Relaxed point defects in LiAu5 (P6/mmm)

Each is one defect in a periodic cell, named by the atoms that it adds and removes. Nearby atoms may have rearranged, and its site needn't be the most stable one. Unless it was free, the lattice is the bulk crystal's, which may come from another functional.

One Li vacancy (Au45Li8), relaxed in r2SCAN:
53
Lattice="-8.2674 -4.7732 0 8.2674 -4.7732 0 0 0 13.7649" pbc="T T T"
Au 0 -6.358 0
Li -2.756 -4.773 0
Li 2.756 -4.773 0
Au -5.506 -3.179 0
Au 0 -3.189 0
Au 5.506 -3.179 0
Au -2.761 -1.594 0
Au 2.761 -1.594 0
Au -1.379 -7.158 2.291
Au 1.379 -7.158 2.291
Au -5.509 -4.773 2.291
Au 0 -4.773 2.294
Au 5.509 -4.773 2.291
Au -4.134 -2.387 2.294
Au -1.379 -2.389 2.291
Au 1.379 -2.389 2.291
Au 4.134 -2.387 2.294
Li 0 0 3.79
Au 0 -6.372 4.587
Au -5.518 -3.186 4.587
Au 0 -3.175 4.587
Au 5.518 -3.186 4.587
Au -2.749 -1.587 4.587
Au 2.749 -1.587 4.587
Li -2.756 -4.773 4.804
Li 2.756 -4.773 4.804
Au -1.387 -7.144 6.882
Au 1.387 -7.144 6.882
Au -5.493 -4.773 6.882
Au 0 -4.773 6.882
Au 5.493 -4.773 6.882
Au -4.134 -2.387 6.882
Au -1.387 -2.403 6.882
Au 1.387 -2.403 6.882
Au 4.134 -2.387 6.882
Li -2.756 -4.773 8.96
Li 2.756 -4.773 8.96
Au 0 -6.372 9.178
Au -5.518 -3.186 9.178
Au 0 -3.175 9.178
Au 5.518 -3.186 9.178
Au -2.749 -1.587 9.178
Au 2.749 -1.587 9.178
Li 0 0 9.975
Au -1.379 -7.158 11.474
Au 1.379 -7.158 11.474
Au -5.509 -4.773 11.474
Au 0 -4.773 11.471
Au 5.509 -4.773 11.474
Au -4.134 -2.387 11.471
Au -1.379 -2.389 11.474
Au 1.379 -2.389 11.474
Au 4.134 -2.387 11.471

One Au vacancy (Au44Li9), relaxed in r2SCAN:
53
Lattice="-8.2674 -4.7732 0 8.2674 -4.7732 0 0 0 13.7649" pbc="T T T"
Li 0 -8.458 0
Li -1.813 -5.318 0
Li 1.813 -5.318 0
Au -5.489 -3.195 0
Au 0 -3.156 0
Au 5.489 -3.195 0
Au -2.756 -1.591 0
Au 2.756 -1.591 0
Au -1.355 -7.147 2.233
Au 1.355 -7.147 2.233
Au 0 -4.8 2.233
Au -4.113 -7.132 2.302
Au 4.113 -7.132 2.302
Au -5.546 -4.769 2.302
Au 5.546 -4.769 2.302
Au -1.391 -2.419 2.302
Au 1.391 -2.419 2.302
Li -2.878 -4.703 4.206
Li 2.878 -4.703 4.206
Li 0 -0.141 4.206
Au -2.746 -7.95 4.589
Au 2.746 -7.95 4.589
Au 0 -6.364 4.561
Au 0 -3.194 4.589
Au -2.756 -1.591 4.594
Au 2.756 -1.591 4.594
Au -1.37 -7.155 6.882
Au 1.37 -7.155 6.882
Au -4.12 -7.144 6.882
Au 4.12 -7.144 6.882
Au -5.532 -4.769 6.882
Au 0 -4.782 6.882
Au 5.532 -4.769 6.882
Au -1.385 -2.406 6.882
Au 1.385 -2.406 6.882
Au -2.746 -7.95 9.176
Au 2.746 -7.95 9.176
Au 0 -6.364 9.204
Au 0 -3.194 9.176
Au -2.756 -1.591 9.171
Au 2.756 -1.591 9.171
Li -2.878 -4.703 9.559
Li 2.878 -4.703 9.559
Li 0 -0.141 9.559
Au -4.113 -7.132 11.463
Au -1.355 -7.147 11.531
Au 1.355 -7.147 11.531
Au 4.113 -7.132 11.463
Au -5.546 -4.769 11.463
Au 0 -4.8 11.531
Au 5.546 -4.769 11.463
Au -1.391 -2.419 11.463
Au 1.391 -2.419 11.463
